Relaxed structures from a DFT study of interstitial H in amorphous In-Ga-Zn oxide (In:Ga:Zn = 10:1:1)

They can include metastable forms and reference structures, such as a clean host or a free molecule. Learned potentials proposed many of the starting structures, and made any amorphous part.

A periodic cell (Ga6HIn60O105Zn6, charge +1), relaxed in HSE06:
178
Lattice="13.3636 0 0 0 13.3636 0 0 0 13.3636" pbc="T T T"
O 0.417 1.882 0.045
In 6.379 9.984 0.134
In 4.255 3.311 0.186
O 3.408 8.129 0.237
In 10.648 3.596 0.328
O 0.909 6.105 0.558
In 8.135 6.416 0.648
O 2.295 13.028 0.756
O 4.28 5.495 0.898
O 1.447 9.913 0.933
O 11.109 1.597 0.958
In 7.614 3.29 1.121
O 12.509 4.175 1.113
O 4.581 10.623 1.239
Zn 8.309 12.577 1.197
O 6.728 8.177 1.286
O 2.563 3.028 1.368
O 10.064 9.752 1.469
In 2.683 6.719 1.574
In 12.943 9.405 1.599
O 4.708 0.059 1.848
O 7.899 1.151 1.757
O 5.646 2.855 1.819
O 7.392 10.981 1.754
In 12.914 2.237 2.022
O 7.128 5.143 1.985
O 10.112 12.729 2.067
In 2.813 1.122 2.212
O 9.546 3.345 2.264
O 12.325 7.644 2.325
In 2.882 9.992 2.39
In 13.073 5.71 2.538
Zn 5.198 4.68 2.589
In 8.277 9.152 2.587
O 8.859 7.087 2.705
H 0.448 13.219 2.71
In 9.822 1.283 2.826
Zn 5.512 7.891 2.824
O 0.754 0.748 2.904
In 6.159 1.035 2.894
O 12.613 10.991 2.898
O 3.631 8.098 3.007
In 5.59 11.262 2.965
In 10.564 11.035 3.114
O 1.627 6.232 3.302
Zn 10.717 7.46 3.366
O 0.51 3.669 3.457
O 11.607 2.206 3.769
O 5.568 6.188 3.85
O 6.461 9.381 3.843
O 3.603 11.401 3.777
O 11.419 5.675 3.862
O 1.503 9.35 3.894
In 7.652 5.947 3.961
O 4.077 3.783 4.076
In 10.37 3.973 4.146
O 9.918 9.142 4.096
O 6.623 12.588 4.055
O 3.341 1.065 4.277
In 2.234 4.542 4.342
O 8.417 4.231 4.749
In 0.245 10.697 4.664
O 9.13 1.196 4.886
O 6.066 1.633 4.856
Ga 3.015 12.725 4.9
In 2.588 7.907 4.951
O 10.23 11.588 5.078
In 13.101 2.82 5.202
Ga 4.448 2.446 5.289
O 1.242 12.332 5.421
O 3.116 6 5.725
In 7.596 2.668 5.83
In 5.199 5.731 5.904
O 6.959 6.987 5.93
In 6.284 9.018 5.896
Ga 9.594 13.061 5.899
O 12.395 9.852 6.021
In 10.264 9.66 6.126
In 6.227 12.756 6.051
O 11.328 3.712 6.155
O 1.3 3.895 6.153
O 4.131 8.854 6.222
O 5.777 3.737 6.333
O 0.95 7.46 6.292
O 4.057 12.527 6.412
O 13.311 1.503 6.816
Ga 12.861 8.313 6.923
O 8.295 9.137 6.862
O 8.14 12.56 6.923
O 3.607 2.267 6.952
O 11.139 7.598 6.982
O 6.044 10.781 7.027
O 10.771 0.007 7.305
In 11.053 1.999 7.324
In 0.645 12.763 7.347
O 9.031 5.426 7.402
In 1.614 5.734 7.361
O 8.801 2.361 7.508
In 11.149 5.54 7.458
In 3.89 10.581 7.518
O 6.158 0.875 7.568
In 1.603 2.545 7.871
In 8.105 7.185 7.871
O 5.019 5.736 7.964
O 1.83 10.877 8.114
In 4.187 0.501 8.172
O 13.092 5.181 8.201
O 10.309 10.392 8.176
In 8.055 10.816 8.158
In 4.71 3.687 8.273
O 2.063 0.452 8.47
O 2.616 4.288 8.735
O 13.037 8.759 8.691
In 7.92 0.772 8.761
O 2.382 6.978 8.918
In 8.635 3.97 8.956
O 6.532 7.885 9.03
In 4.524 7.373 9.061
O 12.966 12.575 9.107
O 11.656 2.3 9.232
O 4.125 12.053 9.252
In 10.962 12.132 9.267
In 1.585 8.914 9.418
O 3.804 9.327 9.355
O 10.657 4.883 9.478
In 11.139 8.883 9.524
O 8.954 12.431 9.52
O 6.387 3.485 9.56
O 4.134 2.021 9.686
O 9.228 7.986 9.701
O 0.809 2.557 9.912
O 7.023 10.547 9.939
In 12.59 4.136 10.007
In 2.085 12.01 10.005
Zn 13.074 0.906 10.141
O 8.114 5.562 10.148
O 8.829 2.22 10.173
O 6.738 0.255 10.421
In 2.389 5.515 10.546
In 5.022 10.729 10.625
Ga 10.531 2.055 10.717
In 7.426 8.52 10.813
O 4.454 6.098 10.897
In 9.899 6.254 10.942
O 11.712 7.285 10.877
O 1.046 10.402 10.919
In 5.794 1.885 11.045
In 2.544 1.974 11.028
O 11.047 10.469 10.973
O 11.295 0.401 11.093
In 6.393 5 11.057
O 1.396 0.207 11.281
In 7.87 12.024 11.318
O 0.446 5.145 11.409
O 1.682 7.804 11.361
O 11.317 3.371 11.734
O 5.519 8.975 11.804
O 3.356 11.268 11.84
Zn 12.766 10.733 11.863
O 2.755 3.854 11.998
In 13.272 7.128 12.214
O 6.86 6.642 12.295
O 8.252 9.824 12.279
O 4.163 1.317 12.398
O 6.077 3.45 12.446
O 6.006 11.78 12.4
In 2.346 9.531 12.467
In 4.92 7.103 12.769
O 9.648 7.214 12.812
In 10.215 9.243 12.803
O 9.054 12.746 12.809
O 12.387 9.038 12.987
Ga 0.871 0.102 13.083
O 12.81 12.268 13.128
O 8.83 4.437 13.195
In 10.991 13.242 13.169
In 1.001 3.975 13.259
In 4.228 12.612 13.309

A periodic cell (Ga6HIn60O105Zn6, charge +1), relaxed in r2SCAN:
178
Lattice="13.3636 0 0 0 13.3636 0 0 0 13.3636" pbc="T T T"
O 0.394 1.894 0.006
In 4.185 12.648 0.038
In 4.189 3.347 0.193
In 10.549 3.785 0.21
In 6.275 9.947 0.219
O 3.466 8.151 0.266
In 8.219 6.808 0.385
O 0.892 6.174 0.574
In 7.472 3.125 0.802
O 1.459 9.875 0.94
O 2.225 13.057 0.855
O 11.053 1.721 0.971
O 4.249 5.499 0.958
O 12.465 4.222 1.068
O 7.194 5.146 1.267
O 6.544 8.095 1.266
O 4.546 10.688 1.277
Zn 8.326 12.485 1.25
O 2.502 3.111 1.384
O 10.072 9.818 1.546
In 2.66 6.779 1.607
In 12.914 9.444 1.582
O 7.841 1.017 1.698
O 5.644 2.868 1.831
O 7.383 10.895 1.773
O 4.601 0.118 1.919
In 12.875 2.291 1.966
O 10.118 12.811 2.033
O 9.345 3.552 2.113
O 12.271 7.659 2.245
In 2.665 1.197 2.318
In 2.884 9.964 2.421
In 13.031 5.746 2.548
O 8.897 7.105 2.454
Zn 5.081 4.609 2.604
In 8.265 9.127 2.677
In 9.746 1.428 2.75
In 6.138 0.993 2.902
O 12.582 10.996 2.901
Zn 5.601 7.709 2.959
O 3.728 8.077 3.085
In 10.55 11.111 3.142
In 5.583 11.192 3.051
O 0.736 1.148 3.209
In 7.966 5.359 3.171
O 1.607 6.359 3.349
Zn 10.693 7.512 3.335
O 0.377 3.885 3.463
O 5.957 5.935 3.743
O 11.541 2.205 3.765
O 11.324 5.763 3.86
O 1.482 9.336 3.881
O 6.447 9.336 3.885
O 3.619 11.342 3.861
O 3.994 3.753 4.046
O 9.891 9.118 4.123
O 6.667 12.538 4.073
In 10.56 3.964 4.336
In 2.169 4.612 4.342
O 3.337 1.056 4.359
In 0.252 10.742 4.636
O 8.515 4.153 4.698
O 9.058 1.167 4.816
O 6.029 1.583 4.861
In 0.118 2.317 4.896
Ga 3.029 12.706 4.936
In 2.596 7.927 4.983
O 10.199 11.589 5.1
Ga 4.417 2.445 5.288
O 1.269 12.327 5.46
O 3.209 6 5.719
In 7.599 2.634 5.77
In 5.34 5.711 5.858
Ga 9.581 13.093 5.89
In 6.258 9.093 5.984
O 1.315 3.773 6.104
O 6.784 7.131 6.134
O 12.433 9.931 6.072
In 6.237 12.784 6.073
O 11.404 3.762 6.245
In 10.279 9.657 6.157
O 5.774 3.701 6.288
O 0.956 7.462 6.302
O 4.081 8.918 6.291
O 4.074 12.522 6.453
O 13.357 1.395 6.781
O 8.314 9.198 6.888
O 3.6 2.251 6.968
O 11.165 7.673 7.003
Ga 12.899 8.368 6.952
O 8.15 12.602 6.959
O 6.065 10.835 7.164
O 10.793 0.017 7.277
In 11.214 2 7.262
O 9.052 5.486 7.285
In 1.642 5.709 7.336
O 8.834 2.356 7.432
In 11.193 5.585 7.387
In 0.648 12.677 7.405
O 6.145 0.921 7.583
In 3.888 10.611 7.581
In 1.592 2.529 7.866
In 8.07 7.201 7.856
O 5.104 5.702 8.007
In 4.18 0.509 8.194
In 4.671 3.68 8.237
O 13.136 5.258 8.216
O 10.305 10.432 8.217
In 8.076 10.835 8.232
O 1.831 10.885 8.178
O 2.064 0.417 8.516
In 7.929 0.853 8.716
O 2.598 4.31 8.731
O 13.034 8.792 8.737
In 8.667 4.002 8.786
O 2.398 7.019 8.884
In 4.522 7.399 8.995
O 6.507 8.005 9.024
O 11.703 2.232 9.225
O 12.966 12.57 9.185
O 4.193 12.073 9.316
In 10.953 12.19 9.262
O 10.68 4.841 9.358
In 1.594 8.933 9.442
O 3.821 9.361 9.432
O 6.366 3.419 9.5
O 8.948 12.537 9.543
In 11.115 8.889 9.551
O 4.053 2.035 9.702
O 9.238 7.935 9.691
O 0.806 2.556 9.908
In 12.627 4.144 9.971
O 8.089 5.547 10.017
O 8.856 2.31 10.119
In 2.143 12.045 10.068
Zn 13.063 0.905 10.186
O 7.209 10.54 10.167
O 6.736 0.35 10.425
In 2.364 5.598 10.562
Ga 10.563 2.108 10.711
In 5.092 10.722 10.671
In 7.441 8.418 10.83
In 6.287 5.043 10.851
In 9.946 6.125 10.861
O 4.425 6.164 10.916
O 11.057 10.581 10.932
In 5.694 1.934 11.028
O 11.629 7.337 10.961
O 1.099 10.429 10.96
In 2.482 1.996 11.084
O 11.215 0.429 11.167
O 1.367 0.203 11.334
In 7.857 12.249 11.338
O 0.424 5.202 11.408
O 1.652 7.804 11.378
O 11.389 3.444 11.661
H 8.564 2.668 11.807
Zn 12.814 10.809 11.828
O 5.56 8.996 11.857
O 3.421 11.298 11.901
O 2.732 3.898 12
O 6.874 6.628 12.11
In 13.21 7.174 12.268
O 4.133 1.333 12.441
O 6.014 3.525 12.387
In 2.389 9.521 12.478
O 6.109 11.809 12.507
O 8.857 2.543 12.738
O 8.488 8.795 12.654
In 10.215 9.913 12.835
O 9.784 5.689 12.902
In 5.005 7.056 12.884
O 9.27 12.029 12.862
O 12.312 9.176 12.965
Ga 0.83 0.099 13.141
O 12.76 12.28 13.147
In 10.961 13.332 13.246
In 0.948 4.038 13.255

A periodic cell (Ga6HIn60O105Zn6, charge +1), relaxed in HSE06:
178
Lattice="13.3636 0 0 0 13.3636 0 0 0 13.3636" pbc="T T T"
O 0.404 1.907 0.003
In 4.177 12.663 0.031
In 4.199 3.328 0.19
In 10.561 3.774 0.206
In 6.215 9.961 0.244
O 3.474 8.152 0.255
In 8.233 6.792 0.386
O 0.897 6.172 0.551
In 7.49 3.12 0.825
O 2.222 13.069 0.833
O 11.068 1.701 0.96
O 4.242 5.507 0.952
O 1.47 9.85 0.972
O 12.483 4.212 1.061
Zn 8.329 12.482 1.242
O 7.228 5.14 1.283
O 6.59 8.14 1.29
O 4.532 10.709 1.304
O 2.52 3.096 1.365
O 10.035 9.843 1.542
In 2.659 6.785 1.592
In 12.923 9.433 1.588
O 7.83 1.012 1.715
O 5.655 2.883 1.83
O 7.359 10.906 1.773
O 4.59 0.172 1.884
In 12.872 2.289 1.955
O 10.113 12.809 2.036
O 9.362 3.513 2.097
In 2.664 1.196 2.307
O 12.288 7.66 2.258
In 13.03 5.739 2.536
O 8.891 7.107 2.458
In 2.882 9.971 2.45
Zn 5.066 4.61 2.608
In 9.751 1.423 2.741
In 8.256 9.13 2.652
In 6.123 0.998 2.901
O 12.57 10.96 2.918
Zn 5.593 7.72 2.951
O 3.715 8.083 3.08
In 10.545 11.112 3.139
In 5.589 11.177 3.072
O 0.74 1.159 3.188
In 7.953 5.387 3.185
O 1.603 6.348 3.314
Zn 10.691 7.511 3.324
O 0.385 3.887 3.466
O 5.952 5.945 3.747
O 11.552 2.213 3.76
O 11.319 5.743 3.816
O 3.622 11.365 3.847
O 6.451 9.344 3.894
O 1.5 9.359 3.921
O 3.973 3.769 4.057
O 9.877 9.128 4.115
O 6.604 12.558 4.093
In 10.57 3.96 4.326
In 2.157 4.633 4.348
O 3.335 1.052 4.355
In 0.238 10.736 4.649
O 8.53 4.168 4.676
O 9.065 1.177 4.804
O 6.038 1.627 4.842
In 0.141 2.31 4.871
Ga 3.031 12.706 4.942
In 2.599 7.944 4.997
O 10.202 11.595 5.095
Ga 4.417 2.453 5.281
O 1.27 12.307 5.472
O 3.192 6.021 5.705
In 7.605 2.664 5.752
In 5.32 5.719 5.859
Ga 9.569 13.101 5.876
In 6.246 9.1 5.977
O 1.321 3.771 6.098
In 10.274 9.66 6.145
O 12.424 9.917 6.071
In 6.229 12.769 6.093
O 6.745 7.147 6.167
O 5.774 3.72 6.287
O 11.347 3.774 6.259
O 0.972 7.478 6.328
O 4.075 8.959 6.261
O 4.067 12.509 6.463
O 0.002 1.401 6.753
O 8.312 9.202 6.891
O 8.145 12.585 6.941
O 3.614 2.251 6.968
O 11.173 7.652 6.97
Ga 12.892 8.362 6.96
O 6.062 10.821 7.169
O 10.754 0.054 7.273
In 11.241 2.006 7.253
O 9.04 5.508 7.336
In 1.645 5.72 7.346
O 8.778 2.379 7.437
In 11.186 5.587 7.403
In 0.673 12.674 7.41
O 6.136 0.876 7.604
In 3.886 10.603 7.592
In 1.602 2.53 7.845
In 8.073 7.231 7.849
O 5.018 5.708 7.974
In 4.174 0.5 8.194
In 4.674 3.684 8.23
O 13.139 5.249 8.202
O 10.3 10.421 8.214
In 8.076 10.84 8.224
O 1.843 10.885 8.205
O 2.068 0.415 8.507
In 7.932 0.862 8.717
O 2.595 4.302 8.719
O 13.025 8.783 8.746
In 8.688 4.011 8.806
O 2.388 7.01 8.921
In 4.522 7.376 9.03
O 6.519 7.911 9.086
O 12.931 12.585 9.136
O 11.708 2.249 9.211
In 10.934 12.186 9.234
O 4.197 12.064 9.332
O 10.704 4.858 9.368
O 3.836 9.342 9.424
O 6.327 3.445 9.52
In 1.583 8.928 9.463
O 8.935 12.529 9.527
In 11.11 8.891 9.569
O 4.048 2.021 9.692
O 9.251 7.91 9.683
O 0.816 2.551 9.881
In 12.641 4.143 9.959
O 8.872 2.312 10.108
O 8.133 5.47 10.127
In 2.168 12.037 10.08
Zn 13.062 0.902 10.159
O 7.21 10.524 10.156
O 6.778 0.386 10.453
In 2.377 5.546 10.541
Ga 10.574 2.119 10.7
In 5.095 10.699 10.675
In 7.465 8.405 10.848
In 6.31 5.025 10.901
O 4.422 6.133 10.92
In 9.974 6.119 10.887
O 11.054 10.575 10.932
In 5.68 1.935 11.018
O 11.633 7.35 10.99
O 1.104 10.448 10.964
In 2.483 1.991 11.063
O 11.212 0.44 11.154
O 1.376 0.203 11.315
In 7.848 12.237 11.326
O 0.449 5.199 11.388
O 1.642 7.848 11.396
O 11.399 3.447 11.655
H 8.569 2.671 11.814
Zn 12.809 10.819 11.828
O 5.59 8.996 11.87
O 3.434 11.277 11.914
O 2.73 3.875 11.995
O 6.851 6.623 12.146
In 13.229 7.165 12.254
O 4.129 1.326 12.416
O 6.008 3.5 12.397
In 2.371 9.534 12.501
O 6.101 11.796 12.493
O 8.574 8.709 12.619
O 8.855 2.562 12.743
In 10.226 9.899 12.84
O 9.265 12.035 12.844
O 9.804 5.677 12.921
In 4.978 7.048 12.856
O 12.313 9.198 12.984
Ga 0.83 0.117 13.125
O 12.757 12.308 13.13
In 10.955 13.333 13.222
In 0.962 4.034 13.254

A periodic cell (Ga6HIn60O105Zn6, charge +1), relaxed in r2SCAN:
178
Lattice="13.3636 0 0 0 13.3636 0 0 0 13.3636" pbc="T T T"
O 0.373 1.886 0.021
In 4.199 3.362 0.144
In 6.286 9.949 0.187
In 10.577 3.872 0.268
O 3.471 8.161 0.256
In 8.266 6.835 0.41
O 0.889 6.183 0.563
In 7.453 3.177 0.766
O 2.273 13.094 0.835
O 4.247 5.51 0.95
O 1.469 9.919 0.91
O 11.024 1.76 0.952
O 12.502 4.223 1.083
O 4.535 10.695 1.209
Zn 8.336 12.515 1.202
O 7.213 5.179 1.284
O 6.568 8.13 1.27
O 2.526 3.109 1.361
O 10.044 9.853 1.548
O 7.866 1.076 1.614
In 2.655 6.788 1.588
In 12.949 9.467 1.597
O 7.366 10.952 1.728
O 5.641 2.89 1.807
O 4.692 0.063 1.902
In 12.875 2.286 1.975
O 10.12 12.83 2.011
O 9.371 3.594 2.193
In 2.687 1.211 2.308
O 12.277 7.696 2.265
In 2.896 9.98 2.391
In 13.02 5.769 2.545
O 8.879 7.147 2.492
Zn 5.084 4.637 2.586
In 9.748 1.449 2.734
In 8.24 9.177 2.657
In 6.184 1.044 2.872
Zn 5.588 7.749 2.929
O 12.579 11.035 2.892
In 5.554 11.318 2.956
O 3.712 8.091 3.06
In 10.548 11.133 3.136
O 0.761 1.164 3.219
In 7.976 5.383 3.188
O 1.591 6.372 3.321
Zn 10.681 7.54 3.324
O 0.361 3.897 3.464
O 5.954 5.979 3.733
O 11.552 2.198 3.761
O 1.449 9.362 3.821
O 6.416 9.407 3.829
O 3.604 11.38 3.816
O 11.315 5.784 3.85
O 4.002 3.786 4.034
O 6.699 12.573 4.039
O 9.867 9.153 4.121
O 3.383 1.063 4.323
In 10.557 3.97 4.302
In 2.156 4.616 4.311
In 0.245 10.764 4.63
O 9.056 1.194 4.787
O 6.059 1.635 4.828
O 8.531 4.248 4.764
In 0.105 2.333 4.906
In 2.548 7.949 4.938
Ga 3.028 12.726 4.919
O 10.228 11.621 5.099
Ga 4.435 2.47 5.271
O 1.279 12.332 5.472
O 3.155 6.028 5.65
In 7.604 2.698 5.78
In 5.281 5.734 5.802
In 6.202 9.15 5.892
Ga 9.599 13.134 5.863
O 12.422 9.914 6.042
In 6.241 12.815 6.026
O 1.332 3.762 6.085
In 10.277 9.671 6.139
O 11.393 3.768 6.227
O 6.674 7.195 6.208
O 4.038 8.996 6.19
O 5.763 3.736 6.266
O 0.946 7.48 6.296
O 4.085 12.542 6.427
O 13.346 1.403 6.794
O 3.607 2.249 6.946
Ga 12.872 8.355 6.94
O 8.287 9.19 6.888
O 8.157 12.613 6.914
O 11.129 7.655 6.986
O 6.07 10.846 7.136
O 10.772 0.039 7.292
In 11.19 2.032 7.305
In 1.666 5.722 7.32
O 8.857 2.381 7.402
O 8.973 5.457 7.431
In 11.177 5.571 7.38
In 0.655 12.706 7.413
O 6.168 0.944 7.538
In 3.875 10.629 7.542
In 8.072 7.24 7.807
In 1.592 2.538 7.853
O 4.849 5.729 7.873
In 4.216 0.522 8.184
In 4.659 3.703 8.207
O 13.156 5.252 8.175
O 10.301 10.403 8.2
O 1.832 10.878 8.186
In 8.084 10.862 8.184
O 2.096 0.427 8.519
In 7.971 0.811 8.645
O 2.571 4.301 8.738
O 13.001 8.803 8.718
In 8.685 3.955 8.896
O 2.361 7.03 8.899
In 4.503 7.358 9.03
O 12.968 12.588 9.188
O 11.706 2.244 9.264
O 10.734 4.861 9.326
O 4.199 12.067 9.28
In 10.964 12.168 9.251
O 6.404 3.575 9.42
O 6.592 7.255 9.361
In 1.565 8.937 9.427
O 3.914 9.338 9.354
In 11.082 8.852 9.545
O 8.944 12.467 9.511
O 4.139 2.07 9.675
O 9.229 7.804 9.713
O 0.828 2.544 9.907
In 12.657 4.139 9.941
O 8.89 2.142 10.03
O 7.197 10.449 10.086
In 2.153 12.057 10.06
Zn 13.052 0.922 10.21
O 6.714 0.341 10.357
In 2.345 5.586 10.559
In 5.096 10.723 10.64
O 8.397 4.893 10.736
Ga 10.535 2.14 10.77
In 6.36 5.206 10.767
O 4.389 6.156 10.939
In 7.476 8.409 10.868
O 1.105 10.438 10.941
O 11.063 10.569 10.911
In 2.545 1.989 11.033
In 5.814 2.018 10.98
In 10.086 6.04 10.97
O 11.672 7.355 10.955
O 11.234 0.466 11.203
O 1.397 0.218 11.332
In 7.85 12.245 11.29
O 0.416 5.208 11.407
O 1.65 7.831 11.376
O 11.353 3.539 11.655
O 5.554 8.994 11.827
Zn 12.822 10.805 11.821
H 8.615 3.509 11.913
O 3.428 11.313 11.863
O 2.713 3.881 11.984
O 6.902 6.666 12.17
O 5.995 3.598 12.344
In 13.222 7.192 12.289
O 4.199 1.343 12.391
O 6.122 11.792 12.437
In 2.406 9.536 12.463
O 8.864 2.901 12.654
O 8.48 8.864 12.673
In 10.227 9.945 12.841
O 9.277 12.062 12.821
In 5.005 7.053 12.881
O 12.31 9.203 12.983
Ga 0.855 0.11 13.134
O 9.997 5.874 13.088
O 12.79 12.282 13.142
In 0.947 4.026 13.242
In 4.216 12.681 13.347
In 10.995 13.34 13.26

A periodic cell (Ga6HIn60O105Zn6, charge +1), relaxed in HSE06:
178
Lattice="13.3636 0 0 0 13.3636 0 0 0 13.3636" pbc="T T T"
O 0.386 1.903 0.016
In 4.213 3.347 0.141
O 3.474 8.16 0.242
In 6.236 9.961 0.214
In 10.588 3.855 0.255
In 8.269 6.822 0.408
O 0.897 6.18 0.541
In 7.486 3.178 0.805
O 2.266 13.103 0.813
O 11.042 1.74 0.943
O 4.241 5.52 0.947
O 1.474 9.885 0.949
O 12.515 4.217 1.071
O 4.527 10.712 1.245
Zn 8.344 12.508 1.202
O 2.549 3.089 1.339
O 7.238 5.178 1.305
O 6.6 8.165 1.29
O 10.021 9.878 1.548
O 7.857 1.065 1.64
In 2.654 6.798 1.577
In 12.941 9.461 1.593
O 7.35 10.955 1.735
O 5.659 2.904 1.802
O 4.666 0.116 1.877
In 12.875 2.289 1.962
O 10.122 12.827 2.016
O 9.382 3.553 2.164
In 2.688 1.205 2.298
O 12.297 7.694 2.271
In 2.891 9.987 2.425
In 13.026 5.762 2.533
O 8.876 7.151 2.489
Zn 5.07 4.635 2.59
In 8.239 9.177 2.643
In 9.756 1.442 2.726
In 6.167 1.042 2.869
Zn 5.582 7.76 2.927
O 12.572 10.994 2.915
In 5.563 11.289 2.987
O 3.703 8.098 3.058
In 10.548 11.136 3.139
O 0.763 1.175 3.194
In 7.958 5.42 3.205
O 1.595 6.363 3.295
Zn 10.685 7.537 3.311
O 0.375 3.899 3.463
O 5.946 5.986 3.744
O 11.562 2.212 3.754
O 11.313 5.763 3.802
O 6.429 9.407 3.849
O 3.611 11.397 3.81
O 1.48 9.382 3.877
O 3.98 3.795 4.042
O 9.861 9.155 4.115
O 6.636 12.591 4.063
O 3.369 1.059 4.327
In 10.564 3.969 4.293
In 2.148 4.636 4.322
In 0.234 10.75 4.65
O 8.54 4.246 4.726
O 9.065 1.192 4.773
O 6.063 1.676 4.804
In 0.129 2.325 4.879
Ga 3.03 12.722 4.928
In 2.562 7.962 4.961
O 10.217 11.615 5.097
Ga 4.43 2.474 5.262
O 1.278 12.311 5.483
O 3.151 6.043 5.653
In 7.607 2.714 5.753
In 5.273 5.739 5.816
In 6.202 9.144 5.903
Ga 9.585 13.133 5.854
O 12.412 9.899 6.047
O 1.333 3.763 6.079
In 10.271 9.661 6.133
In 6.235 12.789 6.053
O 11.339 3.781 6.238
O 6.654 7.199 6.237
O 4.044 9.018 6.186
O 5.765 3.751 6.266
O 0.963 7.494 6.322
O 4.078 12.525 6.44
O 13.357 1.41 6.765
O 3.619 2.252 6.947
O 8.291 9.182 6.901
O 8.154 12.595 6.911
O 11.143 7.63 6.953
Ga 12.867 8.346 6.95
O 6.072 10.832 7.141
O 10.742 0.069 7.282
In 11.201 2.038 7.29
In 1.661 5.734 7.333
O 8.809 2.392 7.394
In 11.168 5.571 7.397
In 0.676 12.711 7.413
O 8.969 5.475 7.458
O 6.158 0.898 7.555
In 3.879 10.618 7.561
In 1.6 2.541 7.832
In 8.058 7.244 7.828
O 4.829 5.732 7.878
In 4.209 0.515 8.184
In 4.668 3.704 8.2
O 13.154 5.245 8.169
O 10.3 10.392 8.199
O 1.847 10.873 8.214
In 8.084 10.854 8.187
O 2.099 0.424 8.509
In 7.972 0.816 8.645
O 2.577 4.299 8.719
O 12.992 8.786 8.731
In 8.681 3.961 8.89
O 2.357 7.026 8.932
In 4.504 7.346 9.052
O 12.935 12.6 9.14
O 11.719 2.261 9.241
In 10.948 12.162 9.219
O 10.742 4.873 9.34
O 4.205 12.064 9.3
O 6.381 3.583 9.436
O 6.588 7.277 9.374
In 1.552 8.937 9.449
O 3.932 9.326 9.357
O 8.937 12.464 9.503
In 11.081 8.859 9.57
O 4.135 2.062 9.666
O 9.236 7.812 9.716
O 0.84 2.546 9.879
In 12.663 4.141 9.934
O 8.916 2.158 9.999
O 7.2 10.447 10.091
In 2.177 12.051 10.07
Zn 13.055 0.922 10.178
O 6.76 0.376 10.385
In 2.361 5.536 10.534
In 5.099 10.704 10.649
Ga 10.551 2.147 10.744
O 8.391 4.914 10.71
In 6.363 5.182 10.803
O 4.386 6.138 10.939
In 7.483 8.403 10.883
O 1.109 10.463 10.948
O 11.057 10.57 10.912
In 2.544 1.987 11.016
In 5.795 2.015 10.977
In 10.081 6.046 10.971
O 11.662 7.361 10.988
O 11.235 0.478 11.189
O 1.405 0.221 11.312
In 7.845 12.24 11.285
O 0.444 5.205 11.385
O 1.634 7.879 11.391
O 11.366 3.529 11.648
O 5.581 8.996 11.845
Zn 12.815 10.82 11.82
H 8.607 3.501 11.922
O 3.441 11.293 11.88
O 2.717 3.862 11.977
O 6.878 6.657 12.19
O 5.99 3.582 12.343
In 13.24 7.178 12.268
O 4.194 1.337 12.371
O 6.118 11.784 12.435
In 2.385 9.552 12.488
O 8.854 2.904 12.661
O 8.545 8.792 12.652
In 10.23 9.935 12.846
O 9.274 12.066 12.81
In 4.981 7.046 12.858
O 12.304 9.227 12.993
Ga 0.855 0.13 13.116
O 9.976 5.838 13.075
O 12.787 12.312 13.127
In 0.967 4.024 13.241
In 10.989 13.344 13.235
In 4.208 12.692 13.347
